Relaxed point defects in Sc6Ni12IrPt3Si7 (R3m)

Each is one defect in a periodic cell, named by the atoms that it adds and removes. Nearby atoms may have rearranged, and its site needn't be the most stable one. Unless it was free, the lattice is the bulk crystal's, which may come from another functional.

One interstitial He atom (HeIr2Ni24Pt6Sc12Si14), relaxed in r2SCAN with the lattice free:
59
Lattice="4.1056 7.1112 0 4.1056 -7.1112 0 0 23.704 -13.439" pbc="T T T"
Si 2.001 20.117 -13.354
Si 6.226 20.117 -13.354
Si 4.114 23.777 -13.354
Ni 4.114 21.337 -12.389
Ni 2.835 25.339 -12.287
Ni 5.393 25.339 -12.287
Ni 4.114 27.555 -12.287
Sc 4.114 18.671 -11.922
Sc 1.805 22.67 -11.922
Sc 6.423 22.67 -11.922
Ni 2.142 20.199 -10.87
Ni 6.086 20.199 -10.87
Ni 4.114 23.615 -10.87
Ni 4.114 11.856 -10.169
Ir 4.114 16.596 -10.173
Si 4.114 14.162 -10.145
Si 2.005 17.814 -10.145
Si 6.222 17.814 -10.145
Si 4.114 21.337 -10.067
Ni 1.917 15.328 -9.277
Ni 6.311 15.328 -9.277
Ni 4.114 19.134 -9.277
Sc 4.114 9.772 -8.19
Sc 2.309 12.898 -8.19
Sc 5.918 12.898 -8.19
Pt 4.114 14.892 -7.788
Pt 2.638 17.448 -7.788
Pt 5.589 17.448 -7.788
Ni 4.114 7.115 -7.666
Si 4.114 4.818 -6.636
Si 2.125 8.263 -6.636
Si 6.103 8.263 -6.636
Ni 4.114 16.596 -5.676
Ni 2.837 6.378 -5.562
Ni 5.391 6.378 -5.562
Ni 4.114 8.589 -5.562
Sc 2.338 10.83 -5.225
Sc 5.89 10.83 -5.225
Sc 4.114 13.906 -5.225
Ni 4.114 4.649 -4.163
Ni 1.978 8.348 -4.163
Ni 6.249 8.348 -4.163
Ir 4.114 11.856 -3.484
Si 4.114 2.374 -3.355
Si 2.122 5.965 -3.417
Si 6.106 5.965 -3.417
Ni 4.114 7.115 -3.448
Si 4.114 9.415 -3.417
Ni 4.114 0.165 -2.58
Ni 2.201 3.478 -2.58
Ni 6.027 3.478 -2.58
Sc 1.84 1.061 -1.489
Sc 6.388 1.061 -1.489
Sc 4.114 5 -1.489
Pt 4.114 -4.058 -1.075
Pt 2.649 -1.521 -1.075
Pt 5.578 -1.521 -1.075
Ni 4.114 2.374 -0.951
He 4.114 7.115 -0.051
